Relaxed structures: amorphous Hf59Y35Si6 oxide

A learned potential made each cell by melting and quenching, and DFT then relaxed it at 0 K.

A cell of the glass, with its volume free (Hf21O64Si2Y12), relaxed in r2SCAN+rVV10:
99
Lattice="10.867 0 0 0 10.867 0 0 0 10.867" pbc="T T T"
O 1.6 1.608 0.276
Hf 5.467 10.552 0.288
Y 7.405 7.377 0.433
O 0.913 6.862 0.635
O 4.88 4.151 0.835
Si 4.793 5.747 0.918
Hf 0.525 3.074 1.231
Y 10.347 8.603 1.165
O 7.47 3.942 1.277
O 3.469 6.547 1.357
O 2.242 4.162 1.612
O 6.287 8.931 1.615
O 3.761 9.338 1.563
Hf 2.617 0.309 1.805
O 9.707 2.152 1.859
O 5.847 6.428 1.943
O 6.293 0.503 2.036
O 3.81 1.88 2.102
O 8.789 7.181 2.072
O 10.736 4.781 2.182
Y 5.881 2.659 2.312
O 0.859 10.104 2.26
Hf 1.5 6 2.36
O 9.037 10.113 2.617
Hf 4.722 7.925 2.794
O 1.255 1.789 2.854
Y 8.859 3.961 2.997
Hf 10.366 0.676 3.079
Hf 7.142 9.991 3.231
O 0.221 7.568 3.331
O 2.848 7.513 3.514
Y 2.803 3.205 3.74
O 4.81 4.109 3.758
O 3.023 10.474 3.801
O 7.595 5.604 3.95
Hf 1.558 9.1 3.992
O 7.214 3.018 4.106
Hf 9.126 6.942 4.069
O 5.451 9.124 4.24
O 1.807 5.199 4.397
O 9.617 1.7 4.622
O 9.882 5.049 4.68
O 7.866 8.411 4.696
O 6.738 0.427 4.76
O 0.324 10.541 4.799
O 5.257 6.679 4.854
Hf 6.214 4.663 5.097
O 3.716 1.974 5.269
Y 4.593 0.033 5.391
Y 3.191 6.514 5.568
Hf 7.838 1.839 5.743
O 2.026 8.464 5.824
O 1.24 3.018 5.911
Hf 0.388 4.862 6.006
Hf 6.421 7.935 6.058
O 10.072 7.188 6.159
Hf 0.215 1.036 6.26
O 6.66 3.182 6.6
O 4.019 4.586 6.59
O 7.171 6.051 6.576
O 9.61 2.149 7.002
Hf 3.128 2.657 7.049
O 5.064 9.395 6.981
O 1.548 6.142 7.147
Hf 0.633 8.202 7.259
O 7.482 0.662 7.366
O 1.792 1.15 7.484
O 10.739 10.093 7.462
O 4.534 7.122 7.574
O 7.781 8.284 7.66
O 4.457 1.343 7.786
O 10.105 4.716 7.783
Hf 8.741 6.5 7.84
Si 4.252 8.651 8.211
O 2.622 8.929 8.392
Hf 4.159 5.292 8.535
Hf 6.235 1.662 8.62
O 2.681 3.766 8.818
O 10.458 7.327 8.77
Y 8.654 10.082 8.781
Hf 9.711 2.831 8.891
O 5.328 3.704 9.031
O 7.83 2.874 9.329
Y 1.353 0.173 9.41
O 10.13 1 9.439
Y 0.846 5.611 9.445
O 8.027 5.759 9.637
O 2.869 6.295 9.624
O 6.721 10.757 9.634
O 4.817 8.826 9.734
O 10.848 3.768 10.268
Hf 6.807 4.272 10.344
O 5.482 6.06 10.299
O 8.729 8.864 10.583
O 0.967 9.397 10.599
O 3.532 0.254 10.703
O 5.636 1.819 10.708
Y 3.587 2.635 10.685
Y 2.736 8.211 10.709

A cell of the glass, with its volume free (Hf20O62Si2Y12), relaxed in r2SCAN+rVV10:
96
Lattice="10.8608 0 0 0 10.8608 0 0 0 10.8608" pbc="T T T"
O 2.954 3.975 0.215
Y 8.846 1.367 0.318
Hf 1.294 2.551 0.482
Hf 4.46 2.576 0.529
O 8.704 7.848 0.461
O 4.082 6.771 0.582
O 10.81 6.202 0.67
O 6.104 8.313 0.957
O 7.811 3.321 1.104
Y 8.502 5.624 1.104
Hf 10.514 8.473 1.124
Y 2.17 6.003 1.385
O 10.596 1.975 1.522
O 2.876 1.882 1.61
O 9.725 10.255 1.697
Y 7.554 9.67 1.847
O 1.576 8.238 1.907
O 5.476 2.993 2.19
O 7.524 1.079 2.311
O 1.323 4.026 2.311
Hf 5.107 7.147 2.277
Si 7.084 2.644 2.402
O 6.716 6.097 2.797
O 10.11 7.769 3.05
O 9.292 5.241 3.117
O 4.078 5.502 3.111
O 4.925 8.637 3.496
Y 2.803 2.73 3.633
Y 10.182 0.923 3.681
Hf 0.153 4.66 3.833
O 7.285 3.313 3.859
O 1.588 6.302 3.87
Hf 1.03 8.27 3.86
O 7.946 9.101 3.883
Hf 5.615 4.634 4.149
Y 8.347 6.964 4.209
O 1.496 1.271 4.431
O 10.218 3.015 4.564
O 2.656 9.175 4.714
O 0.148 9.931 4.654
O 4.7 2.859 4.774
O 1.866 4.13 5.167
O 6.165 10.679 5.207
O 7.023 5.557 5.346
Hf 4.641 9.216 5.333
O 8.941 0.619 5.598
O 10.092 5.619 5.721
Hf 2.666 5.988 5.668
Y 8.455 3.836 5.788
O 4.577 5.321 5.804
Hf 7.985 9.746 5.783
Hf 1.683 10.673 5.777
O 6.374 8.173 5.948
O 3.718 0.249 6.04
Hf 5.521 1.488 6.019
O 0.978 7.534 6.068
O 9.123 7.978 6.175
O 3.87 7.645 6.51
O 7.218 2.256 6.62
Si 10.379 7.006 6.569
Hf 5.967 6.465 6.98
Y 0.989 3.276 7.067
O 1.167 1.13 7.294
O 9.703 3.01 7.371
O 2.061 5.486 7.495
Hf 8.782 1.264 7.735
O 7.05 4.867 7.742
O 9.873 10.181 7.736
O 7.41 10.285 7.775
O 5.296 1.018 7.931
O 2.086 9.793 7.921
O 3.061 3.038 7.977
O 10.278 6.858 8.194
Y 3.246 0.942 8.437
Y 2.856 7.849 8.482
O 6.969 7.498 8.58
O 4.556 6.214 8.663
Hf 0.501 10.667 8.973
Hf 3.262 4.634 9.145
Y 8.767 8.673 9.053
O 7.547 1.986 9.346
O 4.766 9.071 9.252
Hf 6.071 10.662 9.324
O 10.051 1.251 9.434
Hf 7.151 4.025 9.47
O 0.936 3.783 9.554
Hf 0.03 5.548 9.652
O 5.104 3.659 9.781
O 2.006 6.28 9.9
O 9.073 4.717 9.979
O 1.791 1.013 10.12
Hf 5.673 7.27 10.129
O 0.059 9.04 10.055
O 4.8 0.873 10.493
O 7.687 10.312 10.488
O 6.663 5.627 10.708

A cell of the glass, with its volume free (Hf21O64Si2Y12), relaxed in r2SCAN+rVV10:
99
Lattice="10.7374 0 0 0 10.7374 0 0 0 10.7374" pbc="T T T"
O 10.704 6.005 0.088
O 3.146 6.1 0.115
Hf 3.312 1.948 0.416
Y 10.142 1.468 0.49
O 8.839 3.406 0.491
O 8.588 8.881 0.49
O 5.064 0.577 0.638
O 1.285 2.628 0.745
Hf 1.497 6.959 0.887
O 2.601 0.05 1.03
O 7.887 0.863 1.058
Hf 8.998 6.882 1.229
Y 4.721 4.921 1.328
O 6.445 3.321 1.607
Hf 4.232 9.435 1.683
O 10.403 10.458 1.73
O 6.353 9.488 1.816
O 7.387 5.706 1.872
O 4.672 7.393 2.026
O 3.476 3.118 2.052
O 0.002 7.747 2.225
O 2.458 8.49 2.32
Hf 8.447 3.945 2.398
O 9.836 5.403 2.435
Hf 8.531 9.792 2.436
Y 5.966 1.407 2.671
O 1.788 5.635 2.743
Hf 1.486 3.17 2.764
O 10.113 2.667 2.891
O 8.26 7.913 2.901
Hf 1.044 9.861 3.102
O 1.674 1.136 3.2
Y 6.352 7.01 3.403
O 4.347 10.682 3.38
O 4.651 5.402 3.491
Hf 3.264 6.884 3.626
O 7.507 2.808 3.817
O 7.298 0.048 3.935
Hf 0.088 6.375 3.926
O 9.875 10.114 4.073
O 1.398 7.968 4.515
O 4.562 8.261 4.507
O 5.002 2.053 4.649
O 2.356 3.211 4.562
Y 9.154 1.532 4.689
Hf 2.998 1.267 4.79
O 9.221 4.815 4.795
O 9.677 7.54 5.035
Hf 5.702 9.909 5
O 6.549 5.517 5.231
O 1.485 10.385 5.235
Hf 6.214 3.457 5.349
O 0.789 5.205 5.604
O 3.204 6.376 5.634
O 6.782 8.21 5.638
Hf 10.344 9.194 5.939
O 4.074 10.572 5.948
O 10.453 2.727 6.032
Si 10.213 4.321 6.019
Y 8.304 6.433 6.184
O 7.495 2.394 6.436
Y 2.757 8.737 6.378
Hf 4.97 6.227 6.516
O 4.836 4.131 6.635
O 9.55 0.26 6.667
Y 2.546 4.281 6.732
O 2.735 1.944 6.751
O 6.449 10.565 6.893
O 9.488 4.97 7.338
O 8.847 8.289 7.349
O 0.769 8.714 7.448
O 4.798 8.066 7.45
Hf 6.854 8.761 7.718
Hf 8.096 1.096 7.843
Y 0.767 1.619 7.847
Y 4.335 0.907 7.875
O 6.752 6.474 7.894
O 3.7 5.893 8.129
O 3.122 9.902 8.229
O 1.016 3.713 8.289
O 9.372 2.135 8.971
O 8.089 10.069 8.955
O 6.467 1.205 9.22
O 7.361 4.219 9.166
Y 9.937 8.788 9.24
O 2.678 1.352 9.356
Y 9.991 4.414 9.414
Si 7.09 5.801 9.354
O 0.245 0.073 9.524
Hf 4.342 7.201 9.511
O 6.029 8.643 9.597
O 8.445 6.486 9.905
Hf 2.13 10.047 9.924
O 5.789 6.006 10.29
O 1.054 8.38 10.316
O 4.803 3.161 10.356
Hf 6.801 2.791 10.452
O 3.642 8.76 10.577
Hf 6.826 10.19 10.638

A cell of the glass, with its volume free (Hf20O62Si2Y12), relaxed in r2SCAN+rVV10:
96
Lattice="10.7064 0 0 0 10.7064 0 0 0 10.7064" pbc="T T T"
Hf 3.56 8.498 0.015
O 1.252 4.989 0.074
O 2.369 10.301 0.073
O 0.033 0.623 0.24
O 7.86 4.468 0.196
O 7.593 7.236 1.009
O 8.773 9.454 0.963
Hf 6.572 9.021 1.103
O 9.792 6.029 1.335
O 0.5 8.57 1.325
O 4.581 9.65 1.308
Y 8.899 0.902 1.58
O 9.997 2.928 1.638
O 3.283 4.679 1.59
Hf 1.533 0.46 1.744
O 6.779 2.631 1.67
Y 5.216 5.933 1.746
O 3.197 7.414 1.705
Y 1.389 6.167 1.978
Hf 9.412 7.85 2.12
O 1.908 2.272 2.24
Hf 8.445 4.118 2.246
O 6.909 10.69 2.281
O 10.594 0.336 2.948
O 6.915 5.207 2.885
O 5.772 7.973 2.868
Hf 3.89 8.777 3.188
Hf 3.184 3.549 3.346
O 2.462 10.245 3.293
Hf 6.476 1.57 3.399
O 4.547 2.02 3.511
O 1.311 4.639 3.528
O 8.362 2.391 3.57
O 0.198 7.34 3.704
O 8.276 8.097 3.784
O 9.436 4.885 3.86
O 4.402 5.054 3.895
Y 0.082 2.591 3.964
O 3.063 7.486 4.428
Y 0.626 9.559 4.523
O 4.953 9.933 4.519
Hf 6.688 8.874 4.737
Y 7.657 5.943 4.779
O 7.38 0.176 4.861
O 2.389 2.596 4.944
Hf 0.328 5.721 5.074
Y 3.544 0.754 5.347
O 0.394 0.96 5.535
O 5.846 7.128 5.474
Hf 3.979 6.114 5.588
O 6.06 2.127 5.822
O 10.678 3.833 5.938
O 2.129 5.344 5.926
O 2.351 9.701 5.97
O 7.288 4.324 6.135
O 9.361 6.279 6.244
Si 7.034 0.85 6.279
O 10.108 9.324 6.285
O 7.534 8.618 6.628
O 4.621 4.284 6.678
Si 6.027 3.544 6.788
Y 1.995 3.337 6.946
O 8.427 1.31 7.032
Hf 10.457 0.409 7.299
O 0.806 7.25 7.313
O 3.874 7.298 7.326
O 6.111 10.704 7.277
Y 9.064 3.693 7.354
O 3.257 1.495 7.456
Hf 9.231 7.925 7.452
Hf 2.366 8.598 7.567
O 0.051 2.281 8.155
O 6.675 3.151 8.249
Y 5.823 8.055 8.169
O 1.217 10.185 8.455
O 2.415 4.844 8.58
O 7.645 6.818 8.564
O 9.366 9.888 8.743
O 3.898 9.462 8.804
Y 7.467 0.302 9.018
O 9.913 4.871 9.046
Hf 0.891 6.105 9.036
Hf 3.479 0.745 9.266
O 10.014 7.51 9.526
O 1.865 7.801 9.699
O 5.254 1.398 9.905
O 6.554 9.352 9.861
O 2.374 2.333 10.08
O 8.319 1.873 10.22
Hf 8.516 6.208 10.238
Hf 0.196 9.413 10.166
Y 0.017 2.882 10.311
Hf 6.498 2.992 10.377
Hf 3.112 4.139 10.352
O 5.087 4.404 10.492
O 5.109 7.306 10.478

A cell of the glass, with its volume free (Hf20O62Si2Y12), relaxed in r2SCAN+rVV10:
96
Lattice="10.806 0 0 0 10.806 0 0 0 10.806" pbc="T T T"
O 0.868 2.029 0.119
O 6.201 6.288 0.086
Y 1.941 4.233 0.287
Hf 10.504 7.13 0.252
Hf 2.5 8.88 0.268
O 9.14 3.52 0.509
Y 5.532 10.14 0.468
O 3.511 2.606 0.575
O 6.278 1.296 0.753
O 6.128 3.722 0.799
Y 9.076 10.357 0.81
O 3.352 10.589 1.004
O 0.048 8.899 1.216
O 0.762 5.776 1.377
Hf 2.201 1.331 1.601
Hf 4.957 5.256 1.574
O 8.966 6.821 1.639
Y 6.966 7.641 1.625
O 0.56 0.362 2.329
O 8.587 1.159 2.302
O 7.345 9.688 2.251
Hf 6.842 2.424 2.388
O 2.439 8.456 2.363
O 1.656 3.13 2.504
O 4.815 7.383 2.504
O 3.182 5.102 2.602
O 6.762 5.716 2.708
Hf 8.863 5.444 3.133
Y 10.305 2.36 3.226
O 5.28 3.744 3.214
Hf 0.602 9.211 3.161
O 3.356 1.367 3.363
O 8.165 3.564 3.449
Hf 1.32 5.718 3.362
Si 3.676 8.087 3.437
O 10.533 4.539 3.591
O 10.797 7.28 3.809
O 6.314 1.2 3.852
Hf 3.35 3.382 3.902
Hf 7.793 10.704 3.973
O 9.762 9.798 4.146
O 4.193 9.37 4.301
O 2.737 7.099 4.38
Hf 6.156 5.293 4.681
O 1.588 10.064 4.693
O 8.131 6.124 4.823
O 0.866 1.894 4.949
O 9.088 1.238 5.015
O 1.965 4.594 5.04
Hf 3.227 0.313 5.093
O 7.347 9.185 5.213
O 4.333 4.626 5.368
O 5.228 6.867 5.444
Y 9.232 7.976 5.455
Hf 10.784 0.221 5.813
O 3.617 2.331 5.779
O 6.626 4.006 6.174
Hf 3.117 6.195 6.214
Y 8.459 2.88 6.417
O 10.342 4.04 6.448
Y 5.576 8.721 6.451
O 10.686 9.204 6.614
Y 1.487 3.042 6.671
O 4.379 10.583 6.726
O 1.839 0.649 6.917
Hf 4.86 3.512 7.124
O 1.195 6.246 7.2
O 9.184 6.945 7.364
O 3.458 7.805 7.435
O 9.938 1.169 7.556
O 7.332 1.471 7.645
O 3.792 5.052 7.768
Hf 10.276 5.322 7.93
O 8.192 9.809 7.917
Y 1.144 8.34 8.114
Si 8.508 0.553 8.227
O 6.382 7.563 8.199
Hf 3.352 0.387 8.305
O 3.624 2.381 8.478
O 8.886 3.784 8.562
O 5.912 3.724 8.918
Hf 8.248 8.06 8.88
O 0.674 4.054 9.13
Y 4.605 6.654 9.236
O 2.173 9.933 9.352
O 4.974 0.434 9.523
O 10.124 8.603 9.583
O 8.902 0.86 9.824
O 9.205 6.189 9.774
Hf 10.079 2.633 9.875
O 1.579 7.298 10.138
Hf 5.092 2.395 10.232
Y 7.58 4.659 10.163
O 4.297 8.37 10.6
O 7.518 8.959 10.624
O 3.795 5.259 10.746

A cell of the glass, with its volume free (Hf20O62Si2Y12), relaxed in r2SCAN+rVV10:
96
Lattice="10.6961 0 0 0 10.6961 0 0 0 10.6961" pbc="T T T"
Hf 3.602 4.197 0.006
O 10.295 8.98 0.099
O 1.758 7.423 0.311
O 3.643 9.548 0.315
Si 6.244 2.386 0.587
Hf 10.177 0.196 0.943
O 7.75 9.674 0.927
Hf 2.791 0.99 0.953
Y 10.478 6.709 0.951
Hf 5.717 9.957 0.996
O 10.102 2.248 1.06
Hf 3.546 7.543 1.087
O 2.101 3.017 1.188
O 4.989 3.196 1.226
Y 8.574 3.916 1.498
O 6.873 5.448 1.499
O 5.586 7.919 1.51
O 3.308 5.506 1.814
O 7.101 2.054 1.951
O 4.319 0.632 2.233
O 1.245 0.779 2.326
O 10.507 4.561 2.416
Hf 0.686 2.772 2.68
O 9.463 7.178 2.809
O 9.444 10.597 2.82
O 3.163 8.308 2.961
Y 8.089 8.817 3.036
O 6.284 10.16 2.957
Si 2.624 5.397 3.28
Hf 5.695 1.638 3.407
O 1.363 6.417 3.383
Y 5.957 5.49 3.533
O 2.215 3.844 3.705
O 7.981 4.514 3.722
O 10.028 2.584 4.284
O 5.212 3.381 4.348
Y 10.027 5.63 4.317
O 6.437 7.583 4.256
Y 4.764 9.215 4.254
O 3.777 5.707 4.376
Hf 1.632 8.296 4.388
O 7.456 1.629 4.546
Hf 9.71 0.501 4.696
O 0.023 9.323 4.898
O 5.179 0.571 5.055
O 8.197 9.728 5.218
O 0.845 1.1 5.439
Hf 7.775 3.492 5.439
O 2.849 9.483 5.429
Hf 3.377 3.724 5.51
O 9.024 7.032 5.734
O 6.745 5.382 5.887
O 1.135 7.129 5.913
Hf 6.884 0.287 6.08
O 1.47 4.179 6.247
O 9.374 4.362 6.214
Hf 7.122 7.495 6.172
O 5.799 9.16 6.357
O 8.91 1.439 6.523
O 3.47 2.012 6.503
Hf 0.058 2.766 6.554
Hf 2.165 0.327 6.767
Hf 10.277 8.266 6.8
O 3.93 4.949 6.934
O 6.623 3.071 7.159
O 5.713 7.016 7.596
O 0.784 9.704 7.593
Hf 5.78 4.917 7.737
Y 2.107 5.993 7.73
O 8.412 8.512 7.776
O 1.193 1.756 7.904
O 6.53 0.45 8.021
Hf 4.871 8.796 8.195
O 3.598 10.441 8.173
O 0.117 7.013 8.339
Y 4.666 1.733 8.425
O 9.866 3.27 8.421
O 3.171 7.812 8.415
Y 8.149 1.896 8.681
Y 9.259 5.44 8.687
O 7.136 5.48 9.092
O 4.906 3.799 9.187
O 2.044 4.629 9.476
Y 1.641 9.101 9.558
O 9.109 0.362 9.829
Y 0.829 2.809 9.848
O 6.2 8.745 9.77
Hf 8.422 9.099 9.776
O 3.198 2.097 10.001
O 7.382 3.077 10.37
O 4.509 6.179 10.435
O 1.2 0.405 10.494
O 5.746 1.014 10.535
O 8.486 7.194 10.455
O 9.905 4.867 10.595
Hf 6.503 6.623 10.694
